Relaxed structures from a DFT study of these cases:
- tetrakis(dimethylamido)titanium adsorbed on a full inhibitor layer of butanethiol (bound by BuSH → C4H9S* + ½ H2; 5.7 per nm²) on bare Ru(0001)
- the reaction Ti(NMe2)4 → C8H23N4Ti* + H* (by C-H scission; Ti(NMe2)4 = tetrakis(dimethylamido)titanium) at a full inhibitor layer of butanethiol (bound by BuSH → C4H9S* + ½ H2; 5.7 per nm²) on bare Ru(0001)
- the reaction [C4H9S]* + Ti(NMe2)4 → NMe2* + [C4H9S]Ti(NMe2)3 (Ti(NMe2)4 = tetrakis(dimethylamido)titanium) at a full inhibitor layer of butanethiol (bound by BuSH → C4H9S* + ½ H2; 5.7 per nm²) on bare Ru(0001)
- the reaction Ti(NMe2)4 → Ti(NMe2)3* + NMe2* (Ti(NMe2)4 = tetrakis(dimethylamido)titanium) at a full inhibitor layer of butanethiol (bound by BuSH → C4H9S* + ½ H2; 5.7 per nm²) on bare Ru(0001)
- tetrakis(dimethylamido)titanium adsorbed on a full inhibitor layer of butanethiol (bound by BuSH → C4H9S* + ½ H2; 5.7 per nm²), less one molecule per cell, on bare Ru(0001)
- the reaction Ti(NMe2)4 → C8H23N4Ti* + H* (by C-H scission; Ti(NMe2)4 = tetrakis(dimethylamido)titanium) at a full inhibitor layer of butanethiol (bound by BuSH → C4H9S* + ½ H2; 5.7 per nm²), less one molecule per cell, on bare Ru(0001)
- the reaction [C4H9S]* + Ti(NMe2)4 → NMe2* + [C4H9S]Ti(NMe2)3 (Ti(NMe2)4 = tetrakis(dimethylamido)titanium) at a full inhibitor layer of butanethiol (bound by BuSH → C4H9S* + ½ H2; 5.7 per nm²), less one molecule per cell, on bare Ru(0001)
- the reaction Ti(NMe2)4 → Ti(NMe2)3* + NMe2* (Ti(NMe2)4 = tetrakis(dimethylamido)titanium) at a full inhibitor layer of butanethiol (bound by BuSH → C4H9S* + ½ H2; 5.7 per nm²), less one molecule per cell, on bare Ru(0001)

They can include metastable forms and reference structures, such as a clean host or a free molecule. Learned potentials proposed many of the starting structures, and made any amorphous part.

A slab (C44H105N4Ru100S9Ti), relaxed in r2SCAN+rVV10 with the first 50 atoms held:
263
Lattice="13.485 0 0 -6.7425 11.6784 0 0 0 35" pbc="T T F"
Ru 0 1.557 6
Ru 2.697 1.557 6
Ru 5.394 1.557 6
Ru 8.091 1.557 6
Ru 10.788 1.557 6
Ru -1.349 3.893 6
Ru 1.348 3.893 6
Ru 4.045 3.893 6
Ru 6.742 3.893 6
Ru 9.439 3.893 6
Ru -2.697 6.229 6
Ru 0 6.229 6
Ru 2.697 6.229 6
Ru 5.394 6.229 6
Ru 8.091 6.229 6
Ru -4.046 8.564 6
Ru -1.349 8.564 6
Ru 1.348 8.564 6
Ru 4.045 8.564 6
Ru 6.742 8.564 6
Ru -5.394 10.9 6
Ru -2.697 10.9 6
Ru 0 10.9 6
Ru 2.697 10.9 6
Ru 5.394 10.9 6
Ru 1.348 0.779 8.126
Ru 4.045 0.779 8.126
Ru 6.742 0.779 8.126
Ru 9.439 0.779 8.126
Ru 12.136 0.779 8.126
Ru 0 3.114 8.126
Ru 2.697 3.114 8.126
Ru 5.394 3.114 8.126
Ru 8.091 3.114 8.126
Ru 10.788 3.114 8.126
Ru -1.349 5.45 8.126
Ru 1.348 5.45 8.126
Ru 4.045 5.45 8.126
Ru 6.742 5.45 8.126
Ru 9.439 5.45 8.126
Ru -2.697 7.786 8.126
Ru 0 7.786 8.126
Ru 2.697 7.786 8.126
Ru 5.394 7.786 8.126
Ru 8.091 7.786 8.126
Ru -4.046 10.121 8.126
Ru -1.349 10.121 8.126
Ru 1.348 10.121 8.126
Ru 4.045 10.121 8.126
Ru 6.742 10.121 8.126
Ru 5.387 1.557 10.237
Ru 8.087 1.552 10.238
Ru 10.784 1.559 10.238
Ru -1.358 3.894 10.248
Ru 1.357 3.883 10.25
Ru 6.734 3.9 10.244
Ru -2.701 6.234 10.231
Ru -0.008 6.221 10.231
Ru 8.091 6.23 10.243
Ru -4.051 8.569 10.239
Ru -1.347 8.557 10.24
Ru 1.355 8.556 10.248
Ru 4.052 8.564 10.234
Ru -2.707 10.902 10.239
Ru 0.003 10.905 10.244
Ru 2.701 10.899 10.23
Ru 0.009 1.554 10.258
Ru 2.69 1.568 10.25
Ru 4.041 3.893 10.255
Ru 9.445 3.895 10.25
Ru 2.697 6.231 10.258
Ru 5.4 6.24 10.251
Ru 6.737 8.571 10.268
Ru -5.392 10.903 10.264
Ru 5.398 10.9 10.258
Ru 1.352 0.785 12.345
Ru 4.052 0.773 12.293
Ru 6.772 0.774 12.314
Ru 9.432 0.767 12.292
Ru 12.127 0.781 12.314
Ru -0.006 3.134 12.318
Ru 5.398 3.097 12.314
Ru 8.072 3.149 12.294
Ru 10.776 3.111 12.319
Ru -1.337 5.438 12.303
Ru 4.047 5.425 12.314
Ru 9.413 5.435 12.322
Ru 1.334 5.477 12.296
Ru 6.754 5.464 12.283
Ru -2.679 7.745 12.306
Ru 0.006 7.793 12.315
Ru 2.701 7.771 12.322
Ru 5.43 7.77 12.348
Ru 8.086 7.775 12.32
Ru -4.018 10.122 12.327
Ru -1.34 10.116 12.298
Ru 1.34 10.132 12.312
Ru 4.043 10.114 12.311
Ru 6.748 10.174 12.35
Ru 2.687 3.146 12.354
S 5.362 1.5 14.046
S -4.019 8.488 14.017
S 4.03 8.57 14.015
S 0.011 9.316 14.038
S 10.65 1.564 14.067
S -0.155 4.611 14.117
S 3.605 4.298 14.294
S 8.517 4.397 14.254
S -5.874 11.312 14.32
H 6.252 4.651 15.143
H 7.122 6.197 15.143
H 2.071 5.982 15.226
H -0.135 1.603 15.311
H -2.183 4.248 15.325
H 8.65 1.467 15.372
C 7.211 5.129 15.366
H 3.531 1.79 15.511
C -0.068 0.561 15.631
C 9.694 1.28 15.64
C 2.862 5.341 15.625
H 12.405 0.152 15.678
C 4.501 1.31 15.667
C -1.171 4.49 15.651
H 4.331 0.234 15.773
H 9.821 0.21 15.83
C -4.461 8.209 15.781
H 7.947 8.389 15.819
C 3.889 8.862 15.831
H 3.707 5.971 15.926
H -1.602 6.568 15.892
C 0.19 9.116 15.853
H 5.865 9.668 15.912
H 3.32 9.791 15.919
H 9.214 7.145 15.95
H 1.104 8.536 15.992
H -0.763 3.648 16.217
H 3.292 8.043 16.235
H -0.658 8.507 16.173
H -0.669 11.022 16.222
H 1.078 11.033 16.181
H 5.748 7.991 16.405
H 1.44 4.016 16.543
C -1.11 5.769 16.459
C 5.253 8.964 16.484
H -3.902 10.137 16.524
C 0.214 10.465 16.54
H 9.927 3.169 16.61
H -0.064 6.071 16.58
H 5.288 3 16.712
H -2.654 8.914 16.725
H 6.3 1.568 16.823
C 5.258 1.911 16.831
C 10.149 2.118 16.812
C 2.397 4.489 16.792
C 7.655 4.877 16.799
C -3.735 9.086 16.78
H 1.671 0.823 16.87
H 11.232 2.041 16.925
H 3.109 3.671 16.949
H 8.706 5.176 16.905
C 0.659 0.407 16.958
H 7.627 3.8 17.003
H -5.955 11.019 17.178
H 6.872 6.694 17.61
H -2.842 5.545 17.726
H 5.776 5.332 17.754
C -1.753 5.604 17.836
C 6.832 5.624 17.837
H -0.149 2.152 17.927
H 1.661 6.176 17.918
C 5.154 9.396 17.948
H 8.384 1.779 17.999
H 4.556 10.315 18.002
C -0.074 1.074 18.119
C 9.472 1.695 18.112
H 3.534 1.776 18.11
C 2.282 5.287 18.088
C 0.248 10.371 18.064
H 12.383 0.698 18.158
C 4.603 1.538 18.158
C -4.25 8.796 18.19
H 8.144 8.902 18.189
H 2.374 10.009 18.16
H 4.664 0.453 18.289
H 9.673 0.633 18.3
H -1.447 4.643 18.266
H 1.4 8.55 18.313
H 6.148 9.672 18.315
H 3.276 5.664 18.357
H -4.054 7.746 18.435
H -1.623 7.702 18.37
H -0.674 9.902 18.422
H 3.609 7.961 18.483
H 0.251 11.388 18.473
C 1.452 9.607 18.586
C -1.383 6.726 18.796
H 5.237 7.474 18.93
C 4.563 8.33 18.86
H 0.721 4.085 18.996
H -0.311 6.716 19.01
H -3.841 10.751 19.022
H 9.744 3.589 19.123
C 1.716 4.469 19.239
C 9.936 2.529 19.299
H 5.118 3.33 19.264
C 7.339 5.39 19.254
H -2.577 9.565 19.344
C -3.657 9.701 19.258
H 6.299 2.028 19.421
C 5.229 2.245 19.351
H 8.372 5.737 19.354
C 0.592 0.838 19.467
H 1.627 1.188 19.466
H 11.011 2.409 19.462
H 2.356 3.611 19.458
H 7.323 4.329 19.51
H -1.914 6.64 19.748
H 1.541 9.664 19.671
H -6.139 11.451 19.714
H 4.387 8.703 19.871
H 6.739 5.922 19.995
H 9.426 2.242 20.221
H 1.63 5.062 20.152
H -4.093 9.498 20.239
H 4.011 11.331 20.163
H 0.065 1.361 20.27
H 4.766 1.936 20.291
H 1.624 11.665 20.687
H 4.401 6.177 20.774
H 1.547 7.783 20.948
C 4.166 11.157 21.24
H 5.043 10.513 21.344
H 6.189 8.002 21.404
H -0.088 8.321 21.36
H 11.152 0.454 21.69
C 0.771 7.733 21.721
C 1.841 11.418 21.738
C 4.074 6.296 21.819
H 0.446 6.683 21.788
H 3.014 6.047 21.869
N 3.003 10.564 21.857
H 0.96 10.933 22.163
H 8.733 0.696 22.264
N 4.306 7.633 22.311
H 4.622 5.549 22.415
C 5.713 7.954 22.397
Ti 3.029 8.946 22.898
H 5.86 8.924 22.883
H 6.262 7.204 22.987
N 1.273 8.219 22.988
H -0.597 8.737 23.818
C 0.299 8.141 24.047
H -0.037 7.106 24.21
H 3.201 11.559 24.458
N 3.504 9.5 24.663
H 0.727 8.514 24.978
H 3.945 7.514 25.178
C 3.523 10.837 25.208
H 4.532 11.119 25.547
C 3.957 8.513 25.62
H 4.983 8.721 25.962
H 2.856 10.927 26.08
H 3.315 8.494 26.513

A slab (C44H105N4Ru100S9Ti), relaxed in r2SCAN+rVV10 with the first 50 atoms held:
263
Lattice="13.485 0 0 -6.7425 11.6784 0 0 0 35" pbc="T T F"
Ru 0 1.557 6
Ru 2.697 1.557 6
Ru 5.394 1.557 6
Ru 8.091 1.557 6
Ru 10.788 1.557 6
Ru -1.349 3.893 6
Ru 1.348 3.893 6
Ru 4.045 3.893 6
Ru 6.742 3.893 6
Ru 9.439 3.893 6
Ru -2.697 6.229 6
Ru 0 6.229 6
Ru 2.697 6.229 6
Ru 5.394 6.229 6
Ru 8.091 6.229 6
Ru -4.046 8.564 6
Ru -1.349 8.564 6
Ru 1.348 8.564 6
Ru 4.045 8.564 6
Ru 6.742 8.564 6
Ru -5.394 10.9 6
Ru -2.697 10.9 6
Ru 0 10.9 6
Ru 2.697 10.9 6
Ru 5.394 10.9 6
Ru 1.348 0.779 8.126
Ru 4.045 0.779 8.126
Ru 6.742 0.779 8.126
Ru 9.439 0.779 8.126
Ru 12.136 0.779 8.126
Ru 0 3.114 8.126
Ru 2.697 3.114 8.126
Ru 5.394 3.114 8.126
Ru 8.091 3.114 8.126
Ru 10.788 3.114 8.126
Ru -1.349 5.45 8.126
Ru 1.348 5.45 8.126
Ru 4.045 5.45 8.126
Ru 6.742 5.45 8.126
Ru 9.439 5.45 8.126
Ru -2.697 7.786 8.126
Ru 0 7.786 8.126
Ru 2.697 7.786 8.126
Ru 5.394 7.786 8.126
Ru 8.091 7.786 8.126
Ru -4.046 10.121 8.126
Ru -1.349 10.121 8.126
Ru 1.348 10.121 8.126
Ru 4.045 10.121 8.126
Ru 6.742 10.121 8.126
Ru 8.089 1.55 10.24
Ru 5.388 1.558 10.239
Ru 10.781 1.558 10.237
Ru -1.358 3.892 10.248
Ru 6.732 3.899 10.245
Ru 9.444 3.894 10.249
Ru -2.699 6.232 10.233
Ru -0.004 6.22 10.232
Ru 8.091 6.23 10.243
Ru -4.051 8.569 10.235
Ru -1.348 8.556 10.241
Ru 1.354 8.554 10.245
Ru 4.053 8.565 10.235
Ru -2.709 10.903 10.239
Ru 0.004 10.904 10.244
Ru 2.701 10.9 10.232
Ru 0.01 1.556 10.262
Ru 2.689 1.572 10.254
Ru 1.357 3.886 10.259
Ru 4.038 3.893 10.257
Ru 2.697 6.23 10.251
Ru 5.399 6.241 10.251
Ru 6.737 8.572 10.27
Ru -5.393 10.906 10.264
Ru 5.397 10.9 10.259
Ru 1.353 0.785 12.343
Ru 4.051 0.773 12.293
Ru 6.775 0.77 12.311
Ru 9.43 0.766 12.299
Ru 12.128 0.78 12.314
Ru -0.017 3.135 12.321
Ru 5.395 3.094 12.319
Ru 8.069 3.149 12.293
Ru 10.779 3.117 12.316
Ru -1.333 5.431 12.284
Ru 4.046 5.425 12.311
Ru 9.412 5.437 12.32
Ru 1.301 5.484 12.315
Ru 6.754 5.465 12.284
Ru -2.681 7.747 12.306
Ru 0.002 7.795 12.312
Ru 2.698 7.768 12.322
Ru 5.426 7.77 12.349
Ru 8.086 7.775 12.321
Ru -4.022 10.122 12.324
Ru -1.345 10.114 12.296
Ru 1.341 10.127 12.312
Ru 4.043 10.112 12.314
Ru 2.687 3.148 12.363
Ru 6.747 10.178 12.351
S 5.375 1.477 14.04
S -4.021 8.497 14.015
S 4.03 8.566 14.019
S 0.01 9.307 14.039
S 10.663 1.574 14.055
S 8.495 4.409 14.243
S 0.009 4.628 14.178
S 3.668 4.285 14.291
S -5.861 11.333 14.321
H -1.575 6.299 14.977
H 6.252 4.644 15.182
H -2.168 4.654 15.24
H 7.105 6.2 15.157
H -0.076 1.663 15.295
C -1.299 5.307 15.346
H 2.171 5.942 15.314
C 7.21 5.134 15.381
H 8.747 1.545 15.474
C -0.013 0.626 15.629
H 3.623 1.812 15.58
H 12.458 0.227 15.712
C 4.573 1.282 15.685
C 9.805 1.371 15.688
C 3.011 5.336 15.663
H 4.358 0.214 15.77
C -4.463 8.235 15.78
H 7.946 8.417 15.817
C 3.92 8.887 15.832
C 0.205 8.992 15.838
H 5.875 9.742 15.837
H 9.944 0.315 15.939
H 3.858 5.997 15.884
H 1.156 8.465 15.936
H 3.323 9.799 15.913
H 9.21 7.172 15.958
H -0.603 8.31 16.116
H 3.358 8.057 16.266
H 0.946 10.956 16.257
H 5.814 8.083 16.396
H -0.795 10.791 16.359
H 10.056 3.315 16.535
C 5.294 9.047 16.45
H -3.922 10.166 16.535
C 0.145 10.295 16.61
H 5.494 2.904 16.732
H 1.744 3.929 16.67
H -2.653 8.963 16.706
H 1.756 0.898 16.821
H 6.417 1.411 16.795
C 5.399 1.817 16.835
H 11.426 2.247 16.795
C 10.333 2.284 16.773
C 7.694 4.889 16.802
C -0.776 5.373 16.766
H 0.158 5.944 16.778
C -3.736 9.115 16.776
C 0.746 0.487 16.939
C 2.669 4.482 16.87
H 8.732 5.234 16.892
H 3.454 3.73 17.01
H 7.717 3.81 16.997
H -0.534 4.366 17.127
H -5.865 11.101 17.169
H -2.052 7.013 17.295
H 6.833 6.661 17.634
H -2.705 5.447 17.714
C -1.781 6.034 17.703
H 5.817 5.242 17.806
H -0.006 2.248 17.917
C 6.857 5.59 17.862
C 5.22 9.531 17.9
H 4.572 10.415 17.94
H 1.842 6.119 18.011
C 0.044 1.17 18.109
H 8.678 1.924 18.106
C 9.775 1.893 18.139
C 0.244 10.113 18.122
H 12.492 0.82 18.159
C 4.754 1.465 18.173
H 3.703 1.774 18.155
C 2.544 5.291 18.158
H 1.674 8.485 18.207
C -4.228 8.794 18.187
H 8.168 8.928 18.215
H 6.208 9.879 18.218
H 2.404 10.089 18.166
H 4.745 0.376 18.285
H 10.036 0.847 18.346
H 3.513 5.753 18.381
H -4.055 7.732 18.393
H 3.807 8.002 18.529
H -0.584 9.482 18.466
C 1.565 9.512 18.564
H 0.107 11.089 18.601
C 4.729 8.469 18.874
H 5.473 7.678 18.98
H 10.007 3.825 19.092
H 1.14 3.957 19.13
C -1.254 6.202 19.122
H -0.344 6.811 19.132
H -3.739 10.706 19.08
H 11.375 2.736 19.333
C 10.285 2.783 19.264
H 5.406 3.199 19.294
C 2.097 4.443 19.34
C 7.414 5.381 19.264
H 8.423 5.797 19.343
H -2.507 9.469 19.322
C -3.584 9.643 19.272
C 0.722 0.911 19.447
H 1.763 1.243 19.436
H 6.513 1.829 19.393
C 5.455 2.109 19.36
H 7.478 4.319 19.509
H 2.826 3.656 19.554
H -1.006 5.235 19.568
H 1.668 9.497 19.649
H -6.025 11.522 19.685
H -1.988 6.689 19.769
H 4.532 8.879 19.866
H 6.797 5.864 20.026
H 9.875 2.484 20.231
H 1.975 5.041 20.245
H 4.332 11.45 20.158
H 0.215 1.435 20.262
H 5.002 1.81 20.308
H -4.002 9.416 20.256
H 8.65 0.019 20.462
H 4.56 6.305 20.781
H 1.745 7.81 21.035
C 4.399 11.294 21.246
H 6.412 8.119 21.326
H 5.285 10.683 21.432
H 0.115 8.333 21.487
C 2.032 11.472 21.533
H 11.314 0.604 21.702
C 4.31 6.424 21.847
C 1.003 7.787 21.843
N 3.208 10.666 21.773
H 1.134 10.957 21.881
H 3.258 6.167 21.974
H 0.709 6.735 21.982
H 8.835 0.762 22.056
N 4.569 7.763 22.323
C 5.98 8.078 22.339
H 4.903 5.682 22.403
H 6.155 9.047 22.816
H 6.55 7.326 22.905
Ti 3.29 9.091 22.877
N 1.543 8.359 23.057
H -0.304 8.861 23.947
C 0.62 8.304 24.164
H 10.125 0.08 24.312
H 0.326 7.269 24.391
N 3.839 9.736 24.59
H 1.077 8.736 25.054
C 3.807 11.098 25.069
H 4.433 7.81 25.173
H 4.815 11.463 25.319
C 4.408 8.829 25.565
H 5.436 9.116 25.833
H 3.199 11.188 25.982
H 3.821 8.821 26.495

A slab (C40H96N4Ru100S8Ti), relaxed in r2SCAN+rVV10 with the first 50 atoms held:
249
Lattice="13.485 0 0 -6.7425 11.6784 0 0 0 32.5" pbc="T T F"
Ru 0 1.557 6
Ru 2.697 1.557 6
Ru 5.394 1.557 6
Ru 8.091 1.557 6
Ru 10.788 1.557 6
Ru -1.349 3.893 6
Ru 1.348 3.893 6
Ru 4.045 3.893 6
Ru 6.742 3.893 6
Ru 9.439 3.893 6
Ru -2.697 6.229 6
Ru 0 6.229 6
Ru 2.697 6.229 6
Ru 5.394 6.229 6
Ru 8.091 6.229 6
Ru -4.046 8.564 6
Ru -1.349 8.564 6
Ru 1.348 8.564 6
Ru 4.045 8.564 6
Ru 6.742 8.564 6
Ru -5.394 10.9 6
Ru -2.697 10.9 6
Ru 0 10.9 6
Ru 2.697 10.9 6
Ru 5.394 10.9 6
Ru 1.348 0.779 8.126
Ru 4.045 0.779 8.126
Ru 6.742 0.779 8.126
Ru 9.439 0.779 8.126
Ru 12.136 0.779 8.126
Ru 0 3.114 8.126
Ru 2.697 3.114 8.126
Ru 5.394 3.114 8.126
Ru 8.091 3.114 8.126
Ru 10.788 3.114 8.126
Ru -1.349 5.45 8.126
Ru 1.348 5.45 8.126
Ru 4.045 5.45 8.126
Ru 6.742 5.45 8.126
Ru 9.439 5.45 8.126
Ru -2.697 7.786 8.126
Ru 0 7.786 8.126
Ru 2.697 7.786 8.126
Ru 5.394 7.786 8.126
Ru 8.091 7.786 8.126
Ru -4.046 10.121 8.126
Ru -1.349 10.121 8.126
Ru 1.348 10.121 8.126
Ru 4.045 10.121 8.126
Ru 6.742 10.121 8.126
Ru 5.387 1.559 10.237
Ru 8.093 1.555 10.243
Ru 10.789 1.558 10.233
Ru -1.358 3.891 10.243
Ru 6.738 3.899 10.247
Ru -2.707 6.242 10.23
Ru -0.006 6.224 10.231
Ru 5.399 6.235 10.25
Ru -4.048 8.569 10.236
Ru 4.052 8.563 10.233
Ru -5.389 10.907 10.249
Ru -2.699 10.906 10.235
Ru 0.004 10.906 10.249
Ru 2.704 10.903 10.236
Ru 0.005 1.545 10.255
Ru 2.685 1.561 10.255
Ru 1.359 3.884 10.252
Ru 4.043 3.89 10.257
Ru 9.445 3.895 10.254
Ru 2.697 6.229 10.263
Ru 8.094 6.232 10.253
Ru -1.357 8.559 10.256
Ru 1.355 8.557 10.253
Ru 6.745 8.565 10.26
Ru 5.395 10.901 10.263
Ru 1.35 0.778 12.299
Ru 4.029 0.768 12.317
Ru 6.785 0.78 12.315
Ru 9.453 0.766 12.305
Ru 0.009 3.115 12.315
Ru 5.409 3.103 12.318
Ru 10.788 3.098 12.324
Ru 8.087 3.159 12.311
Ru -1.353 5.449 12.291
Ru 4.042 5.419 12.325
Ru 9.427 5.426 12.321
Ru 1.325 5.47 12.305
Ru 6.743 5.466 12.281
Ru -2.697 7.764 12.328
Ru 0 7.799 12.321
Ru 2.698 7.767 12.326
Ru 5.43 7.766 12.339
Ru 8.07 7.792 12.336
Ru -4.039 10.135 12.304
Ru -1.34 10.116 12.308
Ru 1.344 10.133 12.319
Ru 4.049 10.118 12.318
Ru 6.762 10.16 12.286
Ru 12.182 0.746 12.351
Ru 2.697 3.138 12.364
S 5.38 1.503 14.033
S 4.062 8.557 14.011
S 10.736 1.537 14.078
S -0.171 4.622 14.059
S -4.089 8.633 14.072
S 0.012 9.323 14.052
S 3.559 4.287 14.317
S 8.649 4.371 14.275
H 7.028 6.172 14.744
H -4.288 11.426 14.849
H -5.873 10.734 15.018
H 2.282 6.163 15.211
C 7.357 5.262 15.265
H 8.742 1.485 15.377
H -1.974 3.99 15.428
H 6.499 4.593 15.362
H 5.111 10.702 15.45
C -4.916 10.849 15.543
C 9.769 1.216 15.638
C 2.569 5.182 15.598
C 4.694 1.386 15.744
H 3.706 1.843 15.659
C -1.018 4.451 15.678
H -1.81 6.433 15.73
C -4.287 9.485 15.732
H 9.824 0.132 15.763
H 1.495 1.876 15.766
H 1.664 4.598 15.764
C 4.099 8.863 15.83
H 4.569 0.314 15.926
C 0.071 9.104 15.881
H -0.06 1.125 16.035
H 0.825 8.334 16.063
H 3.094 9.224 16.072
H 6.151 9.434 16.065
H -3.274 9.549 16.144
H -0.248 11.195 16.124
H -0.908 8.701 16.155
C 5.161 9.888 16.183
H -0.425 3.75 16.274
H 4.255 7.895 16.309
C -1.199 5.783 16.37
H 8.847 6.259 16.44
H -4.887 8.818 16.36
H 1.402 10.705 16.391
C 0.918 1.297 16.495
H -0.227 6.274 16.488
H 10.228 3.041 16.645
H 5.624 3.126 16.565
C 7.979 5.607 16.607
C 0.364 10.416 16.584
H 4.329 5.777 16.676
H 6.541 1.647 16.816
C 5.527 2.062 16.809
C -5.133 11.654 16.816
C 10.262 1.969 16.855
C 3.376 5.275 16.877
H 11.307 1.716 17.065
H 8.367 4.687 17.066
H 6.598 7.18 17.111
H 3.632 4.265 17.219
H 2.572 0.167 17.304
H 0.778 1.911 17.389
H -5.727 11.076 17.534
H -2.819 5.102 17.602
C 7.005 6.27 17.57
C 4.998 10.449 17.595
C -1.857 5.606 17.734
H 6.153 5.601 17.728
H 2.468 7.05 17.673
H 3.958 10.766 17.73
H 5.599 11.359 17.677
H 8.374 2.013 17.867
H -2.7 7.596 17.862
C 2.625 6.01 17.982
C 9.398 1.69 18.082
H 1.625 5.572 18.094
C 0.105 10.373 18.089
C 4.887 1.907 18.187
H 3.861 2.293 18.152
H 9.344 0.611 18.266
H -0.938 10.082 18.269
H 4.798 0.841 18.425
H -1.244 4.937 18.352
C -2.072 6.925 18.457
H 0.917 8.399 18.521
H 0.212 11.387 18.489
H -1.124 7.437 18.641
H 6.438 9.188 18.605
H 4.785 8.576 18.686
C 5.391 9.487 18.705
H 2.083 9.708 18.691
H 8.472 7.307 18.791
C 1.035 9.434 18.848
C 7.648 6.599 18.909
H -3.307 10.619 19.009
H 5.781 3.681 19.059
H 9.911 3.484 19.189
H 4.367 6.37 19.228
C 9.909 2.4 19.329
C 5.666 2.617 19.286
C 3.354 5.97 19.319
H -0.337 0.842 19.355
H 6.668 2.194 19.395
H 8.056 5.696 19.374
H -2.566 6.778 19.421
H 1.423 0.829 19.572
H 10.934 2.097 19.558
H 6.932 7.039 19.607
H -4.716 9.747 19.623
H 3.441 4.943 19.683
H 5.276 9.944 19.691
H -3.096 9.054 19.82
C -3.669 9.993 19.838
H 0.84 9.464 19.922
C 0.477 1.053 20.066
H 2.832 6.553 20.081
H 9.291 2.177 20.202
H 0.447 2.136 20.273
H 5.163 2.534 20.252
H -1.718 11.632 20.697
N -3.549 10.669 21.112
N 0.343 0.278 21.273
H 11.711 0.266 21.398
C -2.182 10.976 21.449
H -1.564 10.064 21.5
H 8.316 7.048 21.644
H 5.956 7.812 21.573
C 12.599 0.559 21.981
Ti -5.182 10.727 22.092
H 12.499 1.631 22.209
H 5.561 9.409 22.219
H -3.943 8.136 22.321
C 6.22 8.549 22.349
N 7.605 8.943 22.264
C 8.501 7.815 22.41
H -2.135 11.476 22.417
H 12.566 0.018 22.932
H 1.813 1.704 23.255
H 5.989 8.088 23.322
H 8.382 7.328 23.39
N -4.737 11.377 23.835
C 2.069 1.112 24.136
H 3.076 1.409 24.464
H -4.508 9.501 24.74
H 1.373 1.384 24.945
C -4.44 10.561 24.989
H -3.427 10.758 25.372
H -5.14 10.76 25.815
